Relaxed point defects in K2SnZnO3 (P213)

Each is one defect in a periodic cell, named by the atoms that it adds and removes. Nearby atoms may have rearranged, and its site needn't be the most stable one. Unless it was free, the lattice is the bulk crystal's, which may come from another functional.

O in place of one Zn atom (K16O25Sn8Zn7, charge -2), loosely relaxed in r2SCAN:
56
Lattice="8.3724 8.3724 0 8.3724 0 -8.3724 0 8.3724 -8.3724" pbc="T T T"
O 8.201 8.477 -14.707
K 10.454 10.444 -14.742
K 14.727 14.431 -14.431
Zn 8.958 7.832 -13.108
O 12.513 15.131 -13.112
O 15.014 12.143 -12.732
Sn 12.497 8.318 -12.5
O 8.28 6.266 -12.372
O 10.486 8.681 -12.409
K 5.794 5.827 -11
K 10.776 14.688 -10.864
O 12.174 12.345 -10.715
K 10.516 6.363 -10.618
K 10.256 10.633 -10.553
O 12.818 8.12 -10.493
O 4.437 8.275 -10.512
K 14.4 10.748 -10.506
K 6.176 10.557 -10.43
O 11.553 12.685 -9.385
Zn 12.087 8.804 -8.901
Zn 3.735 8.933 -8.929
O 8.341 10.376 -8.702
O 8.652 2.172 -8.572
O 6.235 4.394 -8.569
O 6.334 12.862 -8.586
Sn 4.321 12.557 -8.501
Sn 8.376 8.356 -8.393
O 10.425 8.14 -8.323
Sn 0.186 8.511 -8.349
O 2.193 8.239 -8.126
O 12.975 10.218 -8.068
O 4.364 10.544 -8.148
Zn 7.851 3.725 -7.894
Zn 7.904 12.049 -7.937
Sn 4.429 3.855 -7.81
K 2.299 6.134 -6.591
K 10.674 6.199 -6.469
O 8.811 12.701 -6.451
O 8.08 8.449 -6.357
K 10.285 10.302 -6.437
O 8.643 4.434 -6.334
K 6.402 6.24 -6.241
K 6.16 10.335 -6.153
K 6.318 1.829 -6.021
Zn 8.85 7.912 -4.719
O 4.048 6.321 -4.554
O 6.318 3.958 -4.379
Sn 0.19 4.245 -4.376
Sn 8.323 4.298 -4.315
Sn 4.017 0.261 -4.138
O 8.226 6.304 -3.958
O 10.314 8.798 -3.995
Zn 4.706 4.733 -3.78
K 1.985 2.352 -2.212
O 3.99 4.124 -2.142
K 6.501 6.463 -1.956

O in place of one Zn atom (K16O25Sn8Zn7, charge -4), loosely relaxed in r2SCAN:
56
Lattice="8.3724 8.3724 0 8.3724 0 -8.3724 0 8.3724 -8.3724" pbc="T T T"
Sn 8.494 8.556 -16.651
K 14.858 14.647 -14.678
O 8.227 8.531 -14.632
K 10.548 10.52 -14.548
O 12.921 15.414 -13.176
Zn 8.955 7.819 -13.031
O 12.064 11.873 -12.881
Sn 12.444 8.31 -12.477
O 8.142 6.259 -12.409
O 10.44 8.613 -12.239
O 15.853 11.688 -12.075
K 5.69 5.533 -11.173
K 10.772 11.028 -10.792
K 10.648 14.879 -10.607
K 10.507 6.386 -10.501
O 12.792 8.13 -10.45
O 4.411 8.25 -10.463
K 6.241 10.541 -10.412
K 14.5 10.522 -10.27
O 11.525 12.977 -9.122
Zn 11.972 8.763 -8.861
Zn 3.733 9.041 -8.921
O 8.539 10.369 -8.775
O 6.328 12.808 -8.751
O 6.203 4.391 -8.628
O 8.524 2.194 -8.524
Sn 8.395 8.362 -8.365
O 2.128 8.273 -8.276
O 10.408 8.008 -8.174
O 12.845 10.236 -8.097
O 4.443 10.557 -8.104
Zn 7.85 11.928 -8.016
Zn 7.795 3.804 -7.848
Sn 4.391 3.92 -7.737
K 2.255 6.097 -6.814
K 10.288 10.267 -6.471
O 8.46 12.826 -6.498
O 8.006 8.543 -6.355
O 8.544 4.436 -6.257
K 6.348 6.298 -6.164
K 6.267 1.886 -6.016
K 11.073 5.574 -5.77
K 5.825 10.904 -5.636
Zn 8.881 7.859 -4.852
Sn 0.561 4.403 -4.481
O 3.98 6.303 -4.544
O 6.237 4.008 -4.262
Sn 8.257 4.275 -4.235
Sn 4.058 0.421 -4.057
O 10.352 8.657 -4.014
O 8.291 6.304 -3.934
Zn 4.483 4.626 -3.826
K 1.663 2.3 -2.31
O 3.812 4.014 -2.15
K 6.416 6.413 -2.092
Sn 4.304 4.172 -0.169

O in place of one Zn atom (K16O25Sn8Zn7, charge -1, atomic moments summing to 0.8 μB), loosely relaxed in r2SCAN:
56
Lattice="8.3724 8.3724 0 8.3724 0 -8.3724 0 8.3724 -8.3724" pbc="T T T"
K 10.449 10.441 -14.754
O 8.192 8.395 -14.735
K 14.741 14.481 -14.508
Zn 9.001 7.83 -13.138
O 12.558 15.133 -13.13
O 15.021 12.118 -12.664
Sn 12.497 8.301 -12.508
O 8.323 6.26 -12.371
O 10.491 8.696 -12.421
K 5.812 5.845 -10.959
K 10.705 14.727 -10.753
O 12.159 12.42 -10.651
K 10.538 6.383 -10.602
K 10.284 10.635 -10.559
O 12.808 8.126 -10.5
O 4.438 8.312 -10.525
K 14.397 10.718 -10.45
K 6.193 10.578 -10.432
O 11.549 12.691 -9.325
Zn 12.093 8.793 -8.895
Zn 3.735 8.981 -8.932
O 8.364 10.383 -8.711
O 8.625 2.161 -8.565
O 6.325 12.889 -8.567
O 6.234 4.386 -8.536
Sn 8.383 8.36 -8.395
Sn 0.168 8.498 -8.38
O 10.428 8.143 -8.313
O 2.182 8.217 -8.222
O 4.375 10.558 -8.137
O 13.007 10.185 -8.045
Zn 7.887 12.039 -7.968
Zn 7.851 3.716 -7.857
Sn 4.448 3.815 -7.764
K 2.326 6.132 -6.665
K 10.67 6.187 -6.468
K 10.273 10.293 -6.475
O 8.788 12.719 -6.469
O 8.086 8.472 -6.359
O 8.665 4.418 -6.314
K 6.407 6.242 -6.243
K 6.151 10.335 -6.145
K 6.346 1.781 -5.985
Zn 8.841 7.902 -4.733
O 4.01 6.305 -4.559
O 6.317 3.953 -4.393
Sn 0.161 4.286 -4.438
Sn 8.327 4.292 -4.299
Sn 3.977 0.236 -4.117
O 10.307 8.811 -3.999
O 8.251 6.303 -3.949
Zn 4.699 4.722 -3.803
K 1.934 2.376 -2.21
O 3.985 4.087 -2.169
K 6.486 6.461 -1.978
Sn 4.309 4.191 -0.155

O in place of one Zn atom (K16O25Sn8Zn7, charge -3, atomic moments summing to 0.7 μB), loosely relaxed in r2SCAN:
56
Lattice="8.3724 8.3724 0 8.3724 0 -8.3724 0 8.3724 -8.3724" pbc="T T T"
O 8.182 8.605 -14.615
K 10.567 10.477 -14.562
K 14.726 14.628 -14.605
Zn 8.766 7.805 -13.003
O 12.598 15.002 -12.984
O 12.48 10.344 -12.554
O 7.924 6.243 -12.404
Sn 12.34 8.346 -12.373
O 10.308 8.435 -12.168
O 15.995 11.498 -12.215
K 5.791 5.897 -10.819
K 10.514 10.814 -10.715
K 10.692 14.848 -10.691
O 4.392 8.347 -10.502
K 14.22 10.803 -10.489
K 10.47 6.344 -10.417
O 12.708 8.057 -10.378
K 6.187 10.553 -10.433
O 12.05 12.75 -9.881
Zn 3.681 9.057 -8.925
Zn 11.991 8.838 -8.823
O 8.542 10.473 -8.749
O 6.277 12.871 -8.684
Sn 4.275 12.504 -8.504
O 8.833 2.28 -8.412
O 6.298 4.429 -8.444
Sn 8.374 8.454 -8.391
Sn 8.506 0.282 -8.267
O 2.123 8.207 -8.275
O 10.387 8.084 -8.166
O 4.455 10.526 -8.055
Sn 4.301 4.047 -8.041
O 12.772 10.33 -8.029
Zn 7.846 12.05 -8.01
Zn 7.922 3.799 -7.811
K 2.32 6.288 -6.536
O 8.545 12.938 -6.526
O 7.972 8.564 -6.382
K 10.305 10.378 -6.443
K 10.715 6.173 -6.32
O 8.646 4.5 -6.206
K 6.328 6.278 -6.177
K 6.224 2.049 -6.077
K 6.144 10.517 -5.817
Zn 8.801 7.995 -4.793
Sn 0.545 4.478 -4.477
O 4.096 6.311 -4.523
Sn 4.099 0.183 -4.168
O 6.291 4.016 -4.237
Sn 8.294 4.399 -4.2
O 10.401 8.734 -4.165
O 8.218 6.424 -3.919
Zn 4.573 4.694 -3.699
K 1.636 2.282 -2.404
O 3.85 3.946 -2.12
K 6.45 6.54 -1.99

O in place of one Sn atom (K16O25Sn7Zn8, charge -2), loosely relaxed in r2SCAN:
56
Lattice="8.3724 8.3724 0 8.3724 0 -8.3724 0 8.3724 -8.3724" pbc="T T T"
K 9.697 9.633 -15.273
K 14.855 14.528 -14.464
O 7.777 8.396 -13.921
O 12.496 14.663 -12.907
Zn 8.79 7.719 -12.588
O 14.595 12.261 -12.648
Sn 12.367 8.223 -12.23
Zn 13.014 13.078 -12.054
O 8.445 5.904 -11.989
O 10.389 8.377 -11.808
O 4.563 8.404 -10.737
K 6.366 10.483 -10.73
K 10.22 10.761 -10.729
O 12.136 12.552 -10.483
K 10.659 14.941 -10.502
K 10.606 6.092 -10.355
K 6.369 6.446 -10.393
O 12.942 8.002 -10.268
K 14.416 10.664 -10.346
O 8.57 2.647 -8.92
Zn 4.122 8.827 -8.867
Zn 11.937 8.809 -8.896
O 7.816 1.336 -8.746
O 8.614 10.455 -8.675
O 6.485 13.054 -8.698
O 6.013 4.578 -8.505
Sn 4.551 12.369 -8.544
O 5.042 10.403 -8.373
Sn 12.392 12.508 -8.44
Sn 8.421 8.444 -8.323
O 12.524 10.479 -8.251
O 2.791 7.82 -8.163
O 10.418 8.03 -8.114
Zn 7.709 4.028 -7.93
Zn 7.844 11.994 -7.923
K 10.777 6.002 -6.492
K 6.205 1.837 -6.44
O 8.47 4.781 -6.406
K 10.336 10.35 -6.394
K 2.078 6.173 -6.316
O 7.992 8.553 -6.322
O 8.527 12.632 -6.267
K 6.095 6.332 -6.246
K 6.009 10.237 -5.962
Zn 8.804 7.827 -4.791
O 6.252 3.954 -4.539
Sn 8.222 4.44 -4.398
O 3.994 6.264 -4.401
Sn 12.47 8.336 -4.339
Sn 8.287 12.355 -4.237
O 10.425 8.511 -4.131
O 8.022 6.404 -3.825
Zn 4.829 4.772 -3.613
K 2.061 1.967 -2.201
O 4.027 3.92 -2.14
K 7.015 7.127 -1.417

K in place of one O atom (K17O23Sn8Zn8, charge +1), loosely relaxed in r2SCAN:
56
Lattice="8.3724 8.3724 0 8.3724 0 -8.3724 0 8.3724 -8.3724" pbc="T T T"
O 8.214 8.606 -14.65
K 10.464 10.394 -14.677
K 14.738 14.669 -14.589
Zn 8.948 7.944 -13.058
O 12.435 14.683 -12.798
O 14.656 12.395 -12.651
Sn 16.661 12.741 -12.665
Sn 8.444 12.62 -12.538
Sn 12.501 16.699 -12.48
Sn 12.553 8.241 -12.396
O 8.254 6.376 -12.296
O 10.549 8.622 -12.343
Zn 13.061 13.13 -11.974
K 10.554 14.797 -10.616
K 10.544 6.377 -10.468
K 10.321 10.532 -10.455
O 12.847 8.091 -10.38
O 4.449 8.227 -10.432
K 6.321 10.502 -10.358
K 14.591 10.536 -10.37
O 12.328 12.361 -10.429
K 6.561 6.467 -10.327
Zn 3.476 9.233 -9.176
Zn 12.107 8.815 -8.796
O 8.607 2.103 -8.724
O 6.359 12.791 -8.709
O 6.346 4.489 -8.463
Sn 4.352 12.469 -8.497
O 8.568 10.375 -8.363
Sn 12.705 12.449 -8.435
Sn 0.192 8.476 -8.287
O 10.507 8.033 -8.156
O 2.233 8.212 -8.169
O 4.46 10.44 -8.106
O 12.773 10.432 -8.086
Zn 7.936 3.633 -7.875
Zn 7.865 12.057 -7.88
Sn 8.52 8.398 -7.837
K 4.89 7.635 -7.545
K 10.674 5.988 -6.351
K 2.179 6.107 -6.389
K 10.567 10.533 -6.315
O 8.55 12.832 -6.315
O 8.673 4.128 -6.207
K 6.221 1.983 -6.043
K 6.555 5.837 -5.993
K 6.153 10.487 -6.003
Zn 8.869 8.008 -4.948
O 4.152 6.233 -4.506
O 6.405 3.934 -4.147
O 8.441 6.297 -4.096
O 10.488 8.654 -4.076
Zn 4.742 4.671 -3.595
K 1.753 2.365 -2.491
O 3.879 3.92 -2.109
K 6.637 6.467 -2.027

K in place of one O atom (K17O23Sn8Zn8, charge +2, atomic moments summing to 0.5 μB), loosely relaxed in r2SCAN:
56
Lattice="8.3724 8.3724 0 8.3724 0 -8.3724 0 8.3724 -8.3724" pbc="T T T"
O 8.204 8.56 -14.67
K 10.451 10.385 -14.713
K 14.746 14.658 -14.59
Zn 8.946 7.951 -13.062
O 12.263 14.68 -12.78
O 14.599 12.46 -12.675
Sn 8.429 12.59 -12.562
Sn 16.614 12.724 -12.605
Sn 12.543 16.668 -12.481
Sn 12.556 8.267 -12.404
O 10.55 8.634 -12.365
O 8.251 6.373 -12.312
Zn 13.012 13.165 -11.97
K 10.584 6.36 -10.529
K 10.348 10.55 -10.487
K 10.591 14.706 -10.476
O 12.834 8.094 -10.393
O 4.43 8.174 -10.441
K 6.301 10.51 -10.404
K 14.585 10.562 -10.365
O 12.313 12.408 -10.403
K 6.577 6.472 -10.304
Zn 3.486 9.205 -9.186
Zn 12.118 8.838 -8.817
O 8.598 2.104 -8.701
O 6.4 12.748 -8.727
O 6.348 4.514 -8.458
Sn 4.382 12.474 -8.537
Sn 4.335 4.089 -8.412
O 8.599 10.357 -8.38
Sn 0.182 8.471 -8.307
O 10.51 8.017 -8.198
O 2.223 8.188 -8.193
O 4.445 10.443 -8.147
O 12.768 10.441 -8.083
Zn 7.921 3.634 -7.87
Zn 7.88 12.04 -7.86
Sn 8.587 8.436 -7.794
K 4.755 7.569 -7.459
K 10.71 5.912 -6.476
K 2.112 6.083 -6.367
K 10.618 10.64 -6.267
O 8.569 12.704 -6.254
O 8.689 4.16 -6.217
K 6.219 1.947 -6.069
K 6.575 5.847 -6.015
K 6.072 10.545 -6.019
Zn 9.096 7.856 -4.68
O 4.164 6.27 -4.567
O 6.404 3.922 -4.201
O 8.356 6.293 -4.055
O 10.543 8.849 -4.136
Zn 4.759 4.708 -3.661
K 1.783 2.454 -2.416
O 3.934 3.961 -2.153
K 6.591 6.455 -1.988

K in place of one Zn atom (K17O24Sn8Zn7, charge -1), relaxed in r2SCAN:
56
Lattice="8.3724 8.3724 0 8.3724 0 -8.3724 0 8.3724 -8.3724" pbc="T T T"
Sn 8.49 8.486 -16.64
K 10.36 10.366 -14.758
O 8.147 8.606 -14.624
K 14.736 14.59 -14.436
Zn 8.919 7.892 -13.061
O 12.338 14.898 -12.935
O 14.901 12.186 -12.78
K 12.364 12.361 -12.76
Sn 12.523 8.355 -12.459
O 10.5 8.688 -12.389
O 8.241 6.309 -12.339
K 6.008 6.01 -10.739
K 10.529 6.387 -10.605
O 12.893 8.24 -10.458
K 10.686 14.728 -10.536
O 4.399 8.239 -10.437
K 6.138 10.534 -10.357
K 10.192 10.557 -10.448
K 14.581 10.686 -10.39
O 12.177 12.333 -10.223
Zn 3.695 8.921 -8.851
Zn 12.11 8.897 -8.886
O 8.608 2.13 -8.603
O 8.295 10.411 -8.557
O 6.301 4.397 -8.512
O 6.28 12.9 -8.492
O 10.408 8.182 -8.445
Sn 8.366 8.367 -8.378
Sn 4.282 12.527 -8.389
Sn 4.272 4.021 -8.29
O 2.132 8.153 -8.133
O 4.355 10.504 -8.053
O 12.753 10.355 -7.929
Zn 7.891 3.693 -7.834
Zn 7.857 12.114 -7.848
K 10.555 6.298 -6.55
K 2.349 6.168 -6.4
K 10.331 10.339 -6.409
O 8.803 12.78 -6.393
O 8.683 4.363 -6.25
O 8.174 8.292 -6.336
K 6.382 6.135 -6.223
K 6.295 10.196 -6.188
K 6.164 1.979 -6.029
Zn 8.895 7.855 -4.636
Sn 0.091 4.281 -4.351
O 4.124 6.34 -4.427
O 6.335 3.957 -4.252
Sn 8.352 4.28 -4.226
Sn 4.019 0.085 -4.094
O 10.351 8.808 -3.982
O 8.258 6.277 -3.844
Zn 4.749 4.755 -3.623
K 1.981 2.349 -2.208
O 3.954 4.129 -2.034
K 6.483 6.477 -1.893

K in place of one Sn atom (K17O24Sn7Zn8, charge -1), loosely relaxed in r2SCAN:
56
Lattice="8.3724 8.3724 0 8.3724 0 -8.3724 0 8.3724 -8.3724" pbc="T T T"
K 10.084 10.089 -15.036
K 14.777 14.538 -14.456
O 7.945 8.407 -14.391
Zn 8.784 7.811 -12.888
O 12.434 14.659 -12.851
O 14.656 12.284 -12.683
Sn 12.399 8.307 -12.401
O 8.348 6.114 -12.106
O 10.399 8.513 -12.142
Zn 13.079 13.086 -12.048
K 10.285 10.696 -10.652
O 4.646 8.341 -10.635
K 10.667 14.773 -10.583
K 10.548 6.28 -10.458
K 6.287 10.546 -10.464
O 12.285 12.449 -10.467
O 12.918 8.209 -10.401
K 14.535 10.674 -10.35
K 6.449 6.443 -10.299
Zn 3.859 8.78 -8.94
Zn 12.047 8.898 -8.876
O 8.404 2.372 -8.813
O 8.567 10.482 -8.633
O 6.345 12.913 -8.517
O 6.111 4.652 -8.391
O 2.352 7.944 -8.353
Sn 4.347 12.394 -8.439
Sn 12.523 12.5 -8.419
Sn 8.472 8.464 -8.284
O 10.49 8.122 -8.173
O 4.6 10.395 -8.235
O 12.747 10.476 -8.141
Zn 7.808 3.866 -7.963
Zn 7.877 12.039 -7.845
K 10.687 6.089 -6.473
K 2.166 6.242 -6.412
O 8.512 4.597 -6.34
O 8.115 8.561 -6.266
K 10.401 10.399 -6.349
O 8.616 12.742 -6.27
K 6.237 1.978 -6.198
K 6.279 6.29 -6.2
K 6.093 10.278 -6.056
Zn 8.9 7.869 -4.708
O 4.033 6.292 -4.424
O 6.285 3.968 -4.327
Sn 8.304 4.341 -4.34
Sn 12.499 8.334 -4.227
Sn 8.333 12.52 -4.245
O 10.473 8.611 -4.002
O 8.227 6.343 -3.823
Zn 4.638 4.653 -3.734
K 1.976 2.18 -2.136
O 3.965 4.055 -2.085
K 6.313 6.299 -2.061
K 8.211 8.226 -0.168

Zn in place of one O atom (K16O23Sn8Zn9, charge +2), loosely relaxed in r2SCAN:
56
Lattice="8.3724 8.3724 0 8.3724 0 -8.3724 0 8.3724 -8.3724" pbc="T T T"
K 10.31 10.298 -14.76
K 14.578 14.673 -14.767
O 8.11 8.251 -14.734
Zn 8.935 7.712 -13.144
O 14.482 12.639 -13.063
Sn 16.478 12.569 -12.761
O 11.912 14.662 -12.649
Sn 12.467 8.282 -12.463
O 10.441 8.579 -12.449
Sn 12.365 16.623 -12.448
O 8.393 6.129 -12.247
Zn 12.976 13.179 -12.086
K 10.324 10.564 -10.677
K 10.564 6.373 -10.569
O 4.444 8.172 -10.479
O 12.405 12.279 -10.545
O 12.689 8.122 -10.425
K 14.637 10.428 -10.439
K 6.113 10.587 -10.374
K 6.647 6.633 -10.286
K 10.684 14.437 -10.199
Zn 3.608 8.865 -8.943
Zn 12.13 8.948 -8.853
O 6.492 4.501 -8.792
O 8.452 10.518 -8.76
O 8.542 1.995 -8.573
Sn 4.519 4.084 -8.575
O 6.216 12.774 -8.461
Sn 0.131 8.344 -8.37
O 4.088 10.539 -8.253
O 2.129 7.986 -8.222
O 13.036 10.452 -8.166
Zn 7.887 3.623 -7.908
O 10.551 8.459 -7.917
Sn 8.552 8.731 -7.852
Zn 7.836 12.073 -7.855
K 2.327 6.044 -6.47
K 10.477 6.112 -6.502
K 11.076 10.75 -6.372
O 8.571 4.275 -6.28
O 8.804 12.532 -6.315
K 6.322 6.109 -6.241
K 5.648 10.534 -6.205
K 6.293 1.755 -6.104
Zn 8.548 9.836 -5.066
O 4.075 6.289 -4.523
O 6.215 3.795 -4.418
Sn 8.212 4.164 -4.287
O 7.957 6.206 -3.996
Zn 9.052 7.584 -4.016
O 10.299 8.901 -4.03
Zn 4.718 4.708 -3.756
K 1.907 2.455 -2.12
O 3.929 4.148 -2.15
K 6.317 6.383 -1.886
Sn 4.174 4.189 -0.131

Zn in place of one O atom (K16O23Sn8Zn9, charge -2), loosely relaxed in r2SCAN:
56
Lattice="8.3724 8.3724 0 8.3724 0 -8.3724 0 8.3724 -8.3724" pbc="T T T"
Sn 8.381 8.396 -16.684
K 10.194 10.344 -14.83
O 8.145 8.523 -14.643
K 14.8 14.574 -14.559
K 13.265 11.185 -14.152
Zn 8.99 7.934 -13.042
O 12.45 14.647 -12.837
O 10.689 8.677 -12.629
O 14.742 12.552 -12.47
Sn 4.122 8.275 -12.385
O 8.461 6.304 -12.297
Zn 13.129 13.246 -11.811
K 10.377 10.493 -10.665
K 10.622 6.448 -10.583
O 12.924 8.05 -10.529
K 14.731 10.493 -10.55
K 10.531 14.656 -10.518
K 6.71 6.535 -10.355
O 4.491 8.065 -10.365
O 12.265 12.356 -10.42
K 6.249 10.582 -10.222
Zn 12.246 8.828 -8.949
Zn 3.603 8.856 -8.919
O 8.477 2.041 -8.673
O 6.343 4.523 -8.636
O 8.809 10.629 -8.612
Sn 8.583 8.589 -8.417
Sn 12.744 12.396 -8.433
O 2.013 8.016 -8.317
O 6.129 12.601 -8.321
O 10.645 8.172 -8.229
O 13.002 10.378 -8.185
O 3.862 10.567 -8.205
Zn 7.847 3.646 -7.937
Zn 7.568 11.532 -7.348
K 2.256 6.128 -6.473
K 10.535 10.379 -6.419
O 8.593 4.314 -6.344
O 8.556 12.915 -6.343
K 6.498 6.155 -6.241
K 10.419 6.373 -6.241
K 6.19 1.88 -6.032
Zn 7.481 9.415 -5.942
O 4.193 6.244 -4.636
O 6.359 3.839 -4.259
Sn 8.391 4.143 -4.299
Zn 8.569 8.06 -4.263
Sn 8.41 12.655 -4.339
Sn 4.329 8.232 -4.197
O 10.492 8.512 -3.971
O 8.41 6.117 -3.861
Zn 4.749 4.68 -3.774
K 1.898 2.24 -2.282
O 3.919 4.065 -2.214
K 6.545 6.197 -1.887
Sn 4.109 4.2 -0.188

Zn in place of one O atom (K16O23Sn8Zn9, charge +1, atomic moments summing to 0.6 μB), loosely relaxed in r2SCAN:
56
Lattice="8.3724 8.3724 0 8.3724 0 -8.3724 0 8.3724 -8.3724" pbc="T T T"
K 10.268 10.285 -14.769
O 8.119 8.298 -14.734
K 14.603 14.586 -14.665
Zn 8.908 7.657 -13.163
O 14.638 12.374 -12.952
O 12.332 14.613 -12.76
Sn 12.474 8.313 -12.48
O 10.438 8.527 -12.49
Sn 12.46 16.611 -12.433
O 8.389 6.091 -12.231
Zn 13.151 13.076 -12.048
K 10.34 10.515 -10.699
K 10.523 6.436 -10.522
K 14.663 10.466 -10.485
O 12.422 12.243 -10.535
O 4.518 8.133 -10.442
O 12.681 8.145 -10.44
K 6.054 10.601 -10.367
K 10.684 14.446 -10.423
K 6.681 6.607 -10.256
Zn 3.572 8.839 -8.989
Zn 12.14 8.97 -8.858
O 8.436 10.622 -8.851
O 6.46 4.524 -8.708
O 8.513 2.02 -8.584
Sn 4.486 4.082 -8.554
O 2.048 7.975 -8.35
Sn 0.05 8.357 -8.39
O 6.081 12.744 -8.435
O 3.964 10.538 -8.288
O 13.022 10.455 -8.122
O 10.505 8.491 -8.008
Zn 7.899 3.648 -7.882
Sn 8.513 8.848 -7.875
Zn 7.809 12.156 -7.944
K 2.413 6.151 -6.535
O 8.675 12.958 -6.501
O 8.57 4.34 -6.263
K 5.636 10.523 -6.316
K 11.069 10.671 -6.285
K 6.423 6.123 -6.163
K 10.407 6.304 -6.236
K 6.29 1.774 -6.085
Zn 8.409 9.711 -5.051
O 4.171 6.326 -4.555
Sn 8.28 12.555 -4.549
O 6.199 3.825 -4.39
Sn 8.229 4.069 -4.267
O 10.415 8.643 -4.02
Zn 4.671 4.708 -3.751
O 8.257 6.029 -3.705
Zn 8.706 7.806 -3.734
K 1.866 2.346 -2.204
O 3.813 4.162 -2.18
K 6.285 6.346 -1.886
Sn 4.043 4.192 -0.151

Zn in place of one O atom (K16O23Sn8Zn9, charge -1, atomic moments summing to 0.5 μB), relaxed in r2SCAN:
56
Lattice="8.3724 8.3724 0 8.3724 0 -8.3724 0 8.3724 -8.3724" pbc="T T T"
Sn 8.397 8.372 -16.695
K 10.191 10.328 -14.827
O 8.149 8.466 -14.654
K 14.81 14.542 -14.567
K 13.257 11.162 -14.192
Zn 9.014 7.844 -13.094
O 12.49 14.665 -12.845
O 10.644 8.658 -12.589
O 14.729 12.499 -12.509
Sn 4.144 8.288 -12.374
O 8.453 6.275 -12.252
Zn 13.139 13.241 -11.835
K 10.398 10.542 -10.717
K 10.615 6.416 -10.568
O 12.877 8.038 -10.496
K 14.702 10.482 -10.509
K 10.553 14.639 -10.511
O 4.543 8.087 -10.36
O 12.291 12.362 -10.433
K 6.702 6.519 -10.304
K 6.202 10.606 -10.296
Zn 3.615 8.847 -8.921
Zn 12.184 8.846 -8.94
O 8.759 10.663 -8.748
O 8.465 2.023 -8.646
O 6.349 4.505 -8.624
Sn 12.744 12.409 -8.442
O 2.033 8.013 -8.308
Sn 8.525 8.68 -8.348
O 6.136 12.585 -8.314
O 10.549 8.228 -8.229
O 12.942 10.385 -8.167
O 3.863 10.573 -8.225
Zn 7.865 3.649 -7.927
Zn 7.59 11.55 -7.422
K 2.268 6.083 -6.511
O 8.629 4.36 -6.363
K 10.59 10.467 -6.404
K 10.464 6.367 -6.25
O 8.6 12.813 -6.309
K 6.479 6.165 -6.24
K 6.201 1.855 -6.072
Zn 7.515 9.5 -5.785
O 4.162 6.262 -4.636
O 6.351 3.868 -4.333
Sn 8.384 4.163 -4.328
Sn 8.389 12.624 -4.301
Zn 8.62 8.051 -4.217
Sn 4.284 8.238 -4.162
O 8.407 6.135 -3.874
O 10.511 8.506 -3.915
Zn 4.753 4.697 -3.797
K 1.912 2.248 -2.242
O 3.952 4.067 -2.227
K 6.533 6.194 -1.878
Sn 4.113 4.203 -0.199

Zn in place of one K atom (K15O24Sn8Zn9, charge +1), loosely relaxed in r2SCAN:
56
Lattice="8.3724 8.3724 0 8.3724 0 -8.3724 0 8.3724 -8.3724" pbc="T T T"
Sn 8.442 8.441 -16.681
K 10.322 10.326 -14.787
K 14.637 14.544 -14.657
O 8.208 8.354 -14.63
O 12.4 14.586 -12.955
Zn 8.604 7.776 -12.869
O 14.582 12.17 -12.718
Sn 8.126 4.387 -12.475
Sn 4.27 8.131 -12.367
Sn 12.253 8.28 -12.42
O 10.22 8.392 -12.143
Zn 13.087 13.092 -12.033
O 7.575 6.411 -11.931
K 10.19 10.65 -10.664
K 10.456 14.638 -10.575
K 14.545 10.461 -10.479
O 12.168 12.406 -10.536
K 10.585 6.319 -10.359
O 12.787 8.237 -10.443
K 6.39 10.596 -10.429
Zn 6.466 6.468 -10.28
O 4.808 7.565 -10.34
O 6.413 4.813 -9.183
Zn 3.882 8.601 -8.974
Zn 12.096 9.06 -8.887
Sn 4.387 4.276 -8.622
O 8.348 2.121 -8.54
O 8.59 10.563 -8.495
Sn 4.321 12.252 -8.471
O 6.295 12.792 -8.498
O 2.121 8.211 -8.394
O 4.605 10.22 -8.367
O 10.558 8.25 -8.153
Sn 8.532 8.535 -8.22
O 12.89 10.64 -8.191
Zn 7.777 3.882 -8.144
Zn 7.856 12.1 -7.685
K 10.645 6.084 -6.559
O 8.38 4.618 -6.528
K 2.215 6.248 -6.462
K 10.468 10.462 -6.287
K 6.246 1.917 -6.158
K 6.313 6.396 -6.159
O 8.248 8.589 -6.191
K 6.08 10.191 -6.106
O 8.55 12.906 -6.111
Zn 9.057 7.86 -4.651
Sn 8.273 4.328 -4.495
O 6.266 3.967 -4.402
O 3.972 6.275 -4.422
O 8.24 6.302 -3.954
O 10.634 8.553 -3.847
Zn 4.672 4.683 -3.702
K 1.921 2.218 -2.126
O 3.958 3.989 -2.105
K 6.402 6.402 -1.967

Sn in place of one O atom (K16O23Sn9Zn8, charge +2), loosely relaxed in r2SCAN:
56
Lattice="8.3724 8.3724 0 8.3724 0 -8.3724 0 8.3724 -8.3724" pbc="T T T"
K 10.268 10.403 -14.954
O 8.206 8.528 -14.761
K 14.777 14.812 -14.546
Zn 9.095 7.862 -13.26
O 10.805 8.678 -12.911
O 14.713 12.678 -12.831
O 12.092 14.58 -12.691
Sn 8.373 4.468 -12.642
Sn 12.56 16.535 -12.389
O 8.422 6.481 -12.211
Zn 13.081 13.138 -12.012
K 10.419 10.398 -10.956
K 10.632 6.387 -10.648
O 12.762 8.143 -10.585
O 12.392 12.072 -10.625
K 6.025 10.547 -10.459
K 14.745 10.481 -10.531
O 4.576 8.058 -10.394
K 6.627 6.423 -10.273
K 10.672 14.409 -10.313
Zn 3.636 8.865 -8.99
Zn 12.071 8.858 -8.979
O 8.558 2.035 -8.748
O 6.326 4.316 -8.707
Sn 12.713 12.249 -8.613
O 6.294 12.585 -8.562
Sn 8.353 8.738 -8.461
O 2.087 8.016 -8.388
Sn 0.095 8.398 -8.415
O 10.345 8.411 -8.253
O 4.022 10.584 -8.32
O 12.879 10.285 -8.111
Zn 7.879 3.576 -7.951
Zn 7.664 12.158 -7.415
O 7.958 10.239 -6.981
K 2.476 6.157 -6.62
K 10.439 6.274 -6.456
O 8.586 4.315 -6.358
K 6.198 5.711 -6.41
O 8.759 13.076 -6.263
K 10.637 10.487 -6.229
K 6.2 1.803 -6.108
K 5.145 10.976 -5.989
Sn 7.371 8.658 -5.678
O 4.185 6.201 -4.627
O 6.348 3.809 -4.379
Sn 8.359 4.162 -4.329
Sn 4.355 8.149 -4.245
O 10.61 8.814 -3.956
Zn 9.123 7.786 -3.905
Zn 4.812 4.661 -3.763
O 8.271 6.17 -3.85
K 1.968 2.436 -2.239
O 3.951 4.21 -2.185
K 6.448 6.32 -1.878
Sn 4.231 4.223 -0.194
